Relaxed structures: amorphous SiO2/HfO2 with an oxide layer of 75% Te and 25% Ti

Each slab has the added oxide between SiO2 below and HfO2 above. Learned potentials melted, quenched and relaxed it. DFT then relaxed only its middle, for up to 12 steps.

A slab (Hf24O112Si24Te6Ti2), relaxed in r2SCAN:
168
Lattice="10.5 0 0 0 10.5 0 0 0 30" pbc="T T F"
O 2.502 4.258 5.17
O 5.231 5.897 5.392
O 10.445 3.09 5.588
Si 3.899 4.96 5.819
O 7.493 2.953 6.013
O 7.966 6.501 6.048
O 4.702 3.563 6.147
Si 1.437 3.488 6.183
Si 9.06 3.06 6.528
Si 6.396 6.218 6.536
O 0.376 6.528 6.561
O 2.119 2.193 6.847
O 3.147 6.063 6.792
Si 6.14 3.351 6.896
Si 9.309 6.097 6.931
O 9.16 4.525 7.173
O 5.918 7.503 7.391
O 1.319 4.409 7.542
O 6.425 4.864 7.473
Si 1.668 5.991 7.482
O 9.197 1.808 7.562
O 5.834 2.175 7.965
O 5.696 10.062 8.13
O 3.481 0.656 8.211
Si 2.323 1.757 8.399
O 9.209 6.753 8.38
Si 5.029 0.92 8.63
Si 6.169 8.598 8.551
O 7.749 8.847 8.742
O 0.892 1.212 8.921
Si 9.854 1.72 9.044
O 1.892 6.64 8.962
O 2.963 2.786 9.515
Si 8.773 7.852 9.533
O 8.94 0.695 9.948
O 5.494 8.01 9.89
O 9.572 3.021 10.017
O 10.129 8.531 10.133
O 4.998 1.264 10.233
Si 2.097 6.494 10.547
Si 3.906 2.361 10.799
O 7.843 7.379 10.816
O 3.41 5.688 10.941
O 2.207 8.059 10.922
Si 6.243 7.416 11.213
Te 8.509 1.986 11.334
Si 0.783 8.766 11.264
O 0.83 5.908 11.393
O 1.272 10.301 11.422
O 4.73 3.564 11.466
O 5.906 5.882 11.578
O 2.954 1.736 11.936
Si 4.533 5.105 11.942
O 8.988 0.258 12.439
O 5.543 8.304 12.393
Si 2.285 0.415 12.546
O 9.87 2.517 12.637
O 0.37 8.12 12.699
Si 0.484 6.467 12.912
O 3.488 9.946 13.055
Si 10.054 1.096 13.443
O 9.484 6.026 13.355
O 6.176 0.02 13.536
O 4.198 5.22 13.511
Si 4.976 9.393 13.451
O 8.082 8.306 13.623
O 1.14 0.799 13.677
O 1.584 6.026 13.973
Ti 7.843 9.991 14.138
Si 8.629 6.939 14.396
O 9.172 0.804 14.767
O 7.328 6.103 14.851
O 4.845 8.734 14.952
Te 3.311 5.835 15.137
O 6.329 3.644 15.203
O 3.962 1.672 15.354
O 9.559 7.524 15.567
O 2.85 4.148 15.713
Si 6.572 5.118 15.935
O 7.354 9.574 15.878
Te 5.698 1.982 16.022
O 5.111 5.784 16.171
Te 0.459 10.288 16.441
O 0.702 2.57 16.524
O 10.105 5.068 16.545
Te 9.465 3.328 16.635
Te 5.847 8.717 16.639
Hf 2.785 2.534 16.913
Ti 0.101 6.868 17.018
O 0.943 8.62 17.122
O 7.572 4.937 17.188
O 5.139 10.292 17.306
O 9.514 0.347 17.519
O 1.898 0.55 17.451
O 4.875 2.754 17.488
O 1.769 6.19 17.465
O 9.14 3.165 18.503
O 9.658 7.02 18.55
O 2.732 3.454 18.73
O 7.022 9.157 19.039
O 6.969 1.177 19.086
Hf 8.463 5.25 19.17
Hf 1.982 5.283 19.189
O 6.62 6.463 19.237
O 3.598 9 19.196
O 3.57 1.064 19.272
Hf 8.659 10.454 19.335
O 3.974 5.948 19.412
Hf 5.286 0.031 19.489
O 0.06 4.787 19.543
O 0.044 9.5 19.452
Hf 1.959 10.299 19.476
O 6.627 4.198 19.582
Si 5.451 5.417 20.043
O 1.425 1.531 20.44
O 1.683 6.857 20.474
O 8.962 1.489 20.612
Hf 7.079 2.534 20.625
Hf 3.406 2.609 20.623
Hf 10.461 3.002 20.606
Hf 10.369 7.851 20.613
Hf 3.572 7.718 20.714
Hf 7.01 7.858 20.677
O 8.71 6.663 20.802
O 5.286 1.564 20.93
O 1.841 3.992 21.132
O 8.661 3.986 21.084
O 4.83 4.15 21.052
O 5.293 9.227 21.098
O 8.656 9.225 21.084
O 1.906 9.223 21.185
O 5.364 6.636 21.25
O 3.471 2.841 22.765
O 6.973 2.844 22.764
O 10.474 2.841 22.765
O 3.472 8.091 22.768
O 6.976 8.092 22.767
O 10.475 8.091 22.767
O 3.477 0.117 22.961
O 6.978 0.118 22.958
O 10.477 0.117 22.961
O 3.478 5.368 22.961
O 6.979 5.37 22.959
O 10.479 5.368 22.961
Hf 5.228 4.254 23.248
Hf 8.728 4.255 23.249
Hf 5.227 9.505 23.25
Hf 1.727 4.253 23.251
Hf 1.727 9.503 23.252
Hf 8.727 9.504 23.251
Hf 3.478 1.59 24.349
Hf 6.978 1.591 24.347
Hf 10.478 1.59 24.349
Hf 3.479 6.838 24.351
Hf 6.979 6.839 24.35
Hf 10.479 6.84 24.351
O 1.724 2.883 24.724
O 5.225 2.884 24.72
O 8.725 2.884 24.72
O 1.724 8.133 24.726
O 5.225 8.134 24.722
O 8.727 8.134 24.724
O 1.728 0.442 24.775
O 5.229 0.443 24.774
O 8.727 0.443 24.774
O 1.73 5.691 24.776
O 5.23 5.693 24.775
O 8.729 5.693 24.774

A slab (Hf24O112Si24Te6Ti2), relaxed in r2SCAN:
168
Lattice="10.5 0 0 0 10.5 0 0 0 30" pbc="T T F"
O 4.016 4.548 5.424
O 1.372 5.433 5.543
O 9.2 5.596 5.496
O 5.059 8.904 5.504
O 6.581 5.103 5.63
O 3.246 7.139 5.603
O 7.426 7.683 5.669
O 7.062 10.428 5.742
O 5.934 2.507 5.787
O 8.515 2.015 5.891
O 2.529 9.743 5.882
Si 2.9 5.617 6.011
O 0.161 3.307 6.064
Si 5.436 4.038 6.095
Si 7.759 6.128 6.078
O 0.315 0.647 6.193
Si 0.003 4.905 6.217
Si 3.629 8.592 6.175
Si 6.535 8.962 6.17
Si 7.073 1.446 6.321
Si 9.963 1.967 6.593
Si 1.467 10.311 6.966
O 2.956 5.472 7.636
O 5.168 4.098 7.71
O 7.894 6.068 7.689
O 0.84 8.974 7.685
O 10.377 5.223 7.816
O 3.792 8.636 7.811
O 6.391 8.9 7.809
O 7.075 1.338 7.94
O 2.117 0.875 8.04
O 9.82 1.981 8.213
O 5.305 6.587 8.17
Si 4.356 5.309 8.435
O 4.625 1.343 8.519
Si 5.158 8.145 8.552
Si 9.157 5.873 8.668
O 9.756 7.284 9.123
Si 0.279 8.501 9.134
Si 3.215 0.995 9.209
Si 6.086 1.693 9.177
Si 10.374 2.489 9.726
O 6.564 3.179 9.712
O 9.923 9.7 9.827
O 0.992 3.736 9.869
O 3.695 4.859 9.871
O 8.551 5.133 9.933
O 3.051 2.296 10.08
O 1.56 8.116 10.058
O 5.325 8.361 10.109
O 3.198 10.202 10.178
Si 2.571 3.767 10.43
O 6.129 0.825 10.553
O 0.565 1.292 10.564
O 9.011 2.796 10.618
Si 7.771 3.855 10.552
Si 2.423 9.075 11.043
Te 10.133 10.376 11.596
Si 5.089 8.252 11.706
O 7.119 4.474 11.899
O 3.475 8.19 11.875
O 2.76 3.788 12.036
Si 5.72 0.729 12.132
O 9.476 8.457 12.125
O 1.356 9.748 12.076
O 5.846 6.921 12.209
O 5.591 9.617 12.43
O 4.344 1.536 12.491
Si 6.734 5.724 12.875
O 7.006 1.274 12.965
Si 3.14 2.54 13.051
Te 9.948 6.901 13.051
O 1.746 1.825 13.444
O 8.111 6.426 13.399
O 5.953 5.111 14.141
O 3.196 6.035 14.129
O 9.382 1.603 14.174
Si 7.837 1.034 14.361
O 3.767 3.235 14.402
O 8.049 9.892 14.472
Te 0.292 2.83 14.667
O 10.422 7.553 14.666
Te 4.248 4.977 15.097
O 7.011 1.63 15.574
Te 7.019 8.705 15.589
O 1.19 1.934 16.022
O 8.234 7.465 16.117
O 9.739 3.683 16.165
O 4.235 0.239 16.557
Ti 10.154 7.488 16.718
O 0.461 5.92 17.005
O 0.756 8.815 17.008
O 7.249 9.812 17.061
Hf 5.857 1.161 17.163
Hf 2.785 1.466 17.167
O 4.432 2.732 17.185
Te 0.08 4.127 17.872
O 9.431 7.843 18.543
O 2.169 0.267 18.658
O 6.394 2.361 18.711
O 2.491 2.718 18.735
O 9.326 2.681 18.686
O 9.176 5.169 18.71
O 2.922 5.417 18.733
O 6.032 4.977 18.905
O 5.926 7.932 18.916
O 5.763 10.43 18.905
Hf 0.755 9.224 19.031
O 9.473 10.356 19
Hf 4.168 3.924 19.063
O 2.764 8.26 19.05
Hf 7.752 9.095 19.177
Hf 7.7 3.776 19.358
Ti 4.376 8.926 19.558
Hf 2.503 6.497 20.344
Hf 9.571 1.336 20.417
Hf 2.337 1.425 20.42
Hf 6.037 6.435 20.384
Hf 9.612 6.465 20.367
O 0.72 7.705 20.375
Hf 5.978 1.231 20.468
O 4.288 2.391 20.479
O 7.837 7.604 20.535
O 0.681 2.418 20.668
O 7.768 2.389 20.804
O 0.76 5.272 20.797
O 4.349 7.611 20.831
O 4.204 10.319 20.848
O 7.62 10.307 20.808
O 0.815 10.388 20.832
O 4.277 5.095 20.855
O 7.767 5.121 20.875
O 2.504 1.015 22.518
O 6.007 1.013 22.516
O 9.503 1.014 22.521
O 2.505 6.262 22.507
O 6.007 6.263 22.506
O 9.505 6.262 22.505
O 2.505 3.734 22.706
O 6.002 3.735 22.706
O 9.503 3.735 22.707
O 2.505 8.988 22.711
O 6.004 8.987 22.71
O 9.505 8.987 22.711
Hf 0.755 4.849 22.988
Hf 4.254 4.848 22.99
Hf 7.753 4.849 22.988
Hf 0.755 10.102 23.003
Hf 4.255 10.1 23.001
Hf 7.754 10.101 23.002
Hf 2.504 2.265 24.101
Hf 6.004 2.263 24.1
Hf 9.503 2.267 24.102
Hf 2.504 7.51 24.093
Hf 6.004 7.51 24.093
Hf 9.504 7.509 24.093
O 0.755 0.968 24.478
O 4.258 0.966 24.475
O 7.752 0.968 24.477
O 0.754 3.41 24.517
O 4.253 3.408 24.521
O 7.752 3.41 24.519
O 0.754 6.214 24.463
O 4.255 6.214 24.463
O 7.757 6.215 24.463
O 0.754 8.654 24.522
O 4.253 8.654 24.523
O 7.752 8.655 24.521

A slab (Hf24O112Si24Te6Ti2), relaxed in r2SCAN:
168
Lattice="10.5 0 0 0 10.5 0 0 0 30" pbc="T T F"
O 6.726 3.791 5.221
O 4.233 2.712 5.291
O 1.91 1.123 5.68
O 9.252 4.657 5.717
Si 5.255 3.833 5.906
O 4.84 5.424 5.885
O 0.233 6.815 6.034
O 0.331 9.541 6.056
Si 3.357 1.663 6.207
Si 7.985 3.82 6.249
O 4.16 0.255 6.435
O 8.543 8.26 6.51
O 8.288 2.269 6.567
Si 10.364 5.351 6.672
Si 10.164 8.204 6.669
Si 1.011 0.326 6.782
O 1.026 4.237 6.815
O 6.202 9.382 6.909
O 4.175 7.852 7.041
Si 4.406 6.244 7.25
Si 4.647 9.438 7.288
O 10.489 1.35 7.487
O 2.946 2.609 7.488
O 5.408 3.419 7.503
O 7.623 4.59 7.639
O 3.037 5.492 7.641
Si 7.622 9.087 7.562
Si 8.918 1.454 7.806
Si 2.288 4.052 7.816
O 8.337 10.475 7.899
O 1.908 10.267 8.006
O 9.9 5.67 8.205
O 10.433 8.205 8.283
Si 6.268 4.406 8.492
O 5.475 5.844 8.459
O 4.267 9.809 8.829
O 7.386 8.302 8.948
O 8.599 2.178 9.203
Si 10.288 6.881 9.21
O 1.814 3.954 9.358
Si 2.706 10.093 9.385
O 1.252 6.497 9.813
O 6.619 3.715 9.935
O 2.157 0.897 10.281
O 9.215 7.132 10.383
Si 7.843 7.978 10.445
O 2.276 8.926 10.395
Si 7.821 2.728 10.491
Si 1.688 5.093 10.492
O 9.951 0.379 10.98
O 6.699 7.101 11.209
O 7.416 1.359 11.276
O 3.105 4.969 11.325
Si 0.942 0.899 11.372
O 7.947 9.287 11.382
O 8.814 3.497 11.511
O 0.493 4.864 11.531
Si 8.517 0.254 11.801
O 4.508 8.723 11.893
O 0.752 2.364 11.979
Si 10.263 3.628 12.227
Ti 2.794 8.753 12.184
O 2.349 7.047 12.564
O 1.449 10.4 12.598
Si 3.342 5.793 12.686
Te 6.046 7.739 12.87
O 4.901 6.208 12.953
O 8.687 0.336 13.381
O 10.228 3.897 13.791
O 7.393 6.651 13.819
O 2.959 5.066 14.134
O 2.78 9.118 14.141
Si 1.615 10.207 14.26
O 2.067 1.107 14.953
O 0.28 9.968 15.117
Si 9.861 3.674 15.342
Si 7.897 7.121 15.298
O 7.745 8.727 15.44
Hf 8.701 10.48 15.385
O 8.345 4.184 15.497
O 9.431 6.703 15.529
Te 3.693 2.169 15.585
Te 3.301 6.351 15.575
O 10.043 2.123 15.751
O 7.247 1.107 16.014
O 1.621 6.997 15.969
O 4.416 0.502 16.3
O 0.359 4.575 16.322
O 6.903 6.344 16.406
O 5.064 2.999 16.761
Hf 0.853 0.975 16.865
O 3.318 5.128 16.931
O 2.477 2.533 16.98
Te 7.286 4.585 17.118
Te 0.032 6.282 17.116
O 9.523 10.493 17.328
O 2.196 10.043 17.389
Hf 6.046 1.286 17.517
Te 3.874 9.293 17.62
O 8.829 5.236 18.083
O 5.677 9.891 18.31
Hf 3.894 3.962 18.493
O 5.768 4.879 18.611
O 0.646 1.432 18.77
O 7.042 2.175 18.892
O 4.395 1.958 18.973
O 0.677 5.528 19.06
O 0.421 8.98 19.332
Hf 9.536 10.401 19.377
O 3.654 9.132 19.494
O 3.712 5.443 19.848
O 7.552 6.641 20.042
O 7.759 9.771 20.037
O 2.541 3.271 20.224
Hf 9.233 5.58 20.24
O 9.167 1.801 20.312
Hf 5.943 9.202 20.43
Hf 5.958 5.561 20.544
Hf 0.797 2.118 20.625
Ti 3.914 1.939 20.691
Hf 1.841 5.633 20.718
Hf 1.786 9.227 20.694
Hf 7.357 2.334 20.801
O 7.749 4.222 20.812
O 2.571 0.728 20.859
O 5.317 0.492 21.131
O 5.207 3.508 21.135
O 0.06 3.994 21.148
O 2.411 7.418 21.07
O 5.301 7.407 21.143
O 0.164 0.169 21.199
O 10.312 6.91 21.184
O 1.24 2.062 22.791
O 6.49 2.064 22.791
O 1.237 5.552 22.793
O 6.489 5.554 22.793
O 1.236 9.053 22.789
O 6.485 9.057 22.787
O 3.962 2.054 22.991
O 9.211 2.056 22.985
O 3.96 5.552 22.992
O 9.21 5.555 22.988
O 3.957 9.05 22.985
O 9.209 9.056 22.979
Hf 5.071 0.302 23.273
Hf 10.323 0.305 23.271
Hf 5.076 3.804 23.279
Hf 10.326 3.805 23.275
Hf 5.071 7.302 23.275
Hf 10.322 7.304 23.272
Hf 2.487 2.051 24.378
Hf 7.738 2.054 24.375
Hf 2.486 5.549 24.38
Hf 7.738 5.554 24.378
Hf 2.485 9.048 24.376
Hf 7.737 9.054 24.371
O 1.189 0.306 24.745
O 6.441 0.308 24.744
O 1.189 7.301 24.748
O 6.441 7.309 24.746
O 3.63 0.296 24.798
O 8.882 0.302 24.796
O 1.193 3.804 24.753
O 3.635 3.8 24.805
O 6.444 3.807 24.754
O 8.885 3.803 24.798
O 3.631 7.302 24.803
O 8.882 7.308 24.797

A slab (Hf24O112Si24Te6Ti2), relaxed in r2SCAN:
168
Lattice="10.5 0 0 0 10.5 0 0 0 30" pbc="T T F"
O 2.177 1.953 5.026
O 4.917 3.121 5.288
O 10.025 1.533 5.444
O 7.594 2.522 5.541
O 1.139 9.95 5.546
O 7.888 10.375 5.673
Si 1.027 1.058 5.804
Si 3.613 2.255 5.799
O 4.228 0.771 5.973
Si 8.544 1.323 6.089
Si 6.32 3.353 6.125
O 6.665 4.953 6.133
O 7.317 7.693 6.07
O 0.892 7.412 6.285
O 9.104 5.886 6.406
O 3.289 8.769 6.424
O 0.946 4.78 6.627
Si 1.653 8.799 6.593
Si 7.544 6.204 6.713
Si 7.343 9.203 6.673
Si 0.102 6.146 6.935
Si 4.272 9.977 6.943
O 3.107 3.1 7.099
O 5.803 9.532 7.065
O 1.308 1.248 7.41
O 6.145 2.661 7.604
Si 2.081 4.221 7.635
O 8.712 1.345 7.734
O 3.034 5.487 7.99
O 8.376 9.32 7.953
O 1.35 9.315 8.135
O 3.615 0.023 8.328
O 7.179 6.339 8.292
Si 2.012 0.276 8.521
O 10.498 6.438 8.514
Si 8.544 0.18 8.857
O 1.493 3.596 9.026
Si 6.593 2.456 9.155
Si 3.69 6.082 9.342
O 3.732 7.695 9.414
O 7.253 0.974 9.493
O 7.335 3.883 9.492
O 5.103 5.303 9.474
Si 6.708 5.397 9.531
O 1.656 0.621 10.041
O 9.648 10.445 9.974
O 5.435 2.296 10.29
Si 0.855 3.627 10.507
Te 0.488 6.753 10.474
O 10.418 4.934 10.649
O 2.792 5.62 10.631
O 10.382 2.353 10.77
O 4.203 0.094 10.893
Si 0.239 0.771 10.855
O 9.224 7.352 10.86
Ti 3.679 8.864 10.909
O 7.003 6.089 10.957
Si 5.364 1.078 11.382
O 6.576 0.037 11.837
O 1.942 3.493 11.759
O 5.104 8.242 11.841
Si 8.087 6.839 11.879
O 2.325 8.916 12.024
Te 3.509 4.482 12.252
O 0.259 0.216 12.35
O 0.598 6.56 12.476
O 7.541 8.161 12.649
Si 6.243 9.117 12.567
O 5.071 1.898 12.745
O 8.437 5.773 13.08
O 3.081 6.025 13.261
O 2.859 0.829 13.601
Si 1.59 6.582 13.727
Hf 1.555 9.899 13.667
Si 3.977 1.914 13.951
O 3.436 3.446 13.971
O 5.71 9.47 14.067
O 7.619 3.444 14.383
O 1.595 8.03 14.419
Te 8.942 1.791 14.563
Te 7.609 5.273 14.724
O 1.145 5.416 14.801
O 10.256 0.182 15.053
O 7.557 0.738 15.269
O 4.744 1.464 15.333
Ti 5.887 0.048 15.468
O 9.189 5.509 15.642
O 2.106 10.32 15.97
O 9.471 2.543 16.132
Si 0.255 5.536 16.118
O 5.83 9.37 16.844
Te 0.502 10.194 16.808
O 0.551 6.848 16.99
O 7.24 6.999 17.014
O 4.54 6.965 17.086
O 0.411 4.386 17.283
Si 5.881 7.824 17.31
O 7.627 4.299 17.642
O 4.284 4.265 17.718
O 0.478 1.293 17.966
Hf 9.29 3.157 18.114
Te 2.75 3.129 18.157
O 4.327 1.897 18.343
O 7.606 1.891 18.326
Hf 6.015 3.303 18.487
Hf 7.766 6.101 18.84
Hf 0.615 6.134 18.867
Hf 4.087 6.118 18.853
O 2.407 7.41 18.977
O 9.397 7.471 18.967
O 5.932 7.727 18.971
O 2.36 4.861 19.099
O 9.438 4.924 19.261
O 5.952 5.128 19.375
O 2.417 10.331 19.561
O 9.386 10.3 19.592
O 5.925 10.422 19.699
O 2.411 2.412 20.024
Hf 0.63 0.775 20.08
Hf 4.146 0.793 20.115
Hf 7.7 0.856 20.102
O 9.55 2.366 20.104
O 5.975 2.472 20.317
Hf 2.409 8.433 20.681
Hf 9.391 8.443 20.696
O 4.175 6.831 20.844
O 7.669 6.854 20.848
Hf 5.934 8.554 20.79
O 0.676 6.838 20.86
O 0.661 9.447 21.091
O 4.142 9.443 21.143
O 7.684 9.473 21.178
O 0.701 4.184 21.787
O 4.183 4.182 21.795
O 7.711 4.19 21.8
O 0.736 1.629 21.974
O 4.095 1.635 21.977
O 7.766 1.653 22.001
Hf 2.436 3.23 22.212
Hf 9.453 3.213 22.174
Hf 5.954 3.26 22.237
O 2.426 7.636 22.615
O 5.928 7.636 22.609
O 9.44 7.632 22.614
Hf 0.697 6.099 22.813
Hf 4.197 6.102 22.812
Hf 7.702 6.1 22.811
O 2.446 5.113 23.31
O 5.947 5.116 23.309
O 9.446 5.109 23.319
O 2.43 10.207 23.291
O 5.936 10.208 23.28
O 9.431 10.203 23.294
Hf 0.676 0.805 23.839
Hf 4.178 0.808 23.829
Hf 7.679 0.807 23.84
O 2.436 2.143 23.994
O 5.935 2.143 23.996
O 9.437 2.139 24.012
Hf 2.433 8.539 24.42
Hf 5.934 8.544 24.415
Hf 9.437 8.535 24.422
O 7.687 7.29 24.55
O 0.687 7.285 24.559
O 4.187 7.288 24.552
O 0.682 9.725 25.14
O 4.189 9.73 25.132
O 7.676 9.728 25.14

A slab (Hf24O112Si24Te6Ti2), relaxed in r2SCAN:
168
Lattice="10.5 0 0 0 10.5 0 0 0 30" pbc="T T F"
O 7.251 0.693 5.376
O 0.292 7.362 5.406
O 4.544 0.043 5.459
O 1.915 9.595 5.531
O 9.718 9.804 5.491
O 3.735 7.748 5.601
O 5.562 2.706 5.849
O 0.119 4.393 5.824
Si 5.759 1.071 6.013
Si 0.486 8.895 5.976
Si 3.477 9.357 5.981
Si 8.717 0.44 6.107
O 9.642 1.796 6.106
O 4.323 5.068 6.106
Si 0.344 5.976 6.303
Si 3.5 6.407 6.563
Si 5.507 4.121 6.721
Si 10.071 3.192 6.818
O 1.92 6.02 6.78
O 6.832 5.11 6.853
O 9.479 6.137 7.232
O 5.866 0.78 7.609
O 8.721 3.647 7.583
O 0.529 8.757 7.61
O 3.595 9.379 7.61
O 8.28 10.356 7.579
Si 8.234 5.179 7.72
O 0.654 3.058 8.034
O 4.152 6.838 7.99
O 6.113 8.684 7.995
O 5.189 3.599 8.229
Si 6.819 10.139 8.262
Si 4.563 8.34 8.414
O 0.574 0.648 8.606
Si 0.458 9.596 8.982
O 7.823 5.728 9.166
Si 0.717 2.081 9.326
Si 5.38 3.423 9.781
O 4.286 8.638 9.947
O 1.676 9 9.882
O 6.735 10.263 9.898
O 9.695 9.509 9.973
O 2.032 2.328 10.216
O 6.893 2.995 10.258
O 4.519 2.213 10.369
O 10.032 2.233 10.413
O 5.016 4.84 10.5
Si 8.453 5.881 10.644
Si 2.986 9.149 10.785
O 9.504 4.7 10.875
O 9.224 7.241 10.888
O 3.147 0.18 11.248
Si 3.206 1.78 11.184
Si 9.383 8.762 11.379
Si 6.636 10.058 11.526
Si 9.789 3.29 11.612
O 7.24 5.84 11.688
Si 6.962 2.578 11.838
Si 5.766 5.232 11.876
O 8.05 9.439 11.981
O 3.051 8.197 12.084
O 6.455 1.071 12.154
O 5.543 9.068 12.234
O 8.464 2.757 12.391
O 6.054 3.752 12.597
O 4.965 6.397 12.626
O 10.491 8.829 12.555
O 3.288 2.36 12.688
O 0.479 3.55 12.664
Si 4.472 7.967 12.845
Te 0.48 5.283 13.702
O 2.323 5.464 13.854
Si 3.374 2.43 14.309
O 4.234 8.034 14.424
O 8.759 7.49 14.488
Te 10.105 8.71 14.518
O 4.694 3.266 14.849
O 0.992 7.457 14.826
O 3.603 0.895 14.909
O 2.045 2.995 14.963
Te 6.549 3.067 15.239
O 10.478 4.496 15.327
Te 6.282 6.713 15.331
O 7.093 4.864 15.482
Hf 2.863 6.721 15.532
O 8.717 0.408 15.859
O 4.722 5.941 15.945
O 1.077 0.507 16.009
Ti 1.274 3.671 16.53
Te 2.812 0.503 16.615
O 2.154 5.203 16.677
O 6.722 7.687 16.888
O 6.36 2.576 17.001
O 2.817 8.058 17.005
Ti 9.844 0.551 17.054
O 2.845 2.317 17.283
O 10.248 2.534 17.294
O 10.37 9.275 17.66
O 8.532 1.084 18.814
O 8.637 6.372 18.819
O 4.966 8.934 18.783
O 1.34 3.847 18.87
O 4.503 6.274 18.85
Hf 3.134 7.689 18.881
Te 6.544 7.79 18.887
O 8.054 8.979 18.865
O 4.729 1.128 18.968
Hf 6.558 2.297 18.99
O 1.249 6.834 19.034
Hf 9.974 7.872 18.977
O 1.286 1.264 19.139
Hf 10.062 2.627 19.329
Hf 3.089 2.559 19.382
O 5.09 3.571 19.5
O 8.033 3.59 19.46
O 2.861 9.32 20.144
Hf 4.785 10.296 20.449
Hf 4.657 5.25 20.532
Hf 1.301 5.295 20.451
Hf 8.455 5.301 20.492
O 10.114 9.273 20.463
Hf 8.251 10.346 20.482
Hf 1.251 10.472 20.602
O 10.149 4.097 20.732
O 6.62 1.273 20.835
O 2.956 4.045 20.76
O 6.507 9.229 20.781
O 6.553 6.033 20.95
O 3.078 1.251 21.006
O 9.991 1.29 21.001
O 3.042 6.584 20.97
O 10.046 6.6 20.991
O 1.3 0.11 22.635
O 4.797 0.106 22.636
O 8.296 0.109 22.633
O 1.299 5.359 22.637
O 4.798 5.357 22.636
O 8.296 5.359 22.639
O 1.299 2.636 22.83
O 4.798 2.633 22.831
O 8.297 2.635 22.83
O 1.297 7.884 22.829
O 4.798 7.881 22.83
O 8.297 7.884 22.83
Hf 3.047 1.519 23.122
Hf 6.547 1.518 23.121
Hf 10.048 1.521 23.117
Hf 3.046 6.768 23.119
Hf 6.546 6.768 23.121
Hf 10.047 6.77 23.122
Hf 1.299 4.104 24.221
Hf 4.798 4.103 24.219
Hf 8.298 4.104 24.221
Hf 1.299 9.354 24.217
Hf 4.798 9.352 24.22
Hf 8.298 9.354 24.217
O 3.047 0.145 24.593
O 6.548 0.145 24.592
O 10.047 0.147 24.587
O 3.048 2.954 24.648
O 6.548 2.954 24.647
O 10.048 2.956 24.645
O 3.048 5.395 24.592
O 6.545 5.395 24.593
O 10.047 5.398 24.594
O 3.047 8.204 24.644
O 6.548 8.204 24.646
O 10.048 8.207 24.645
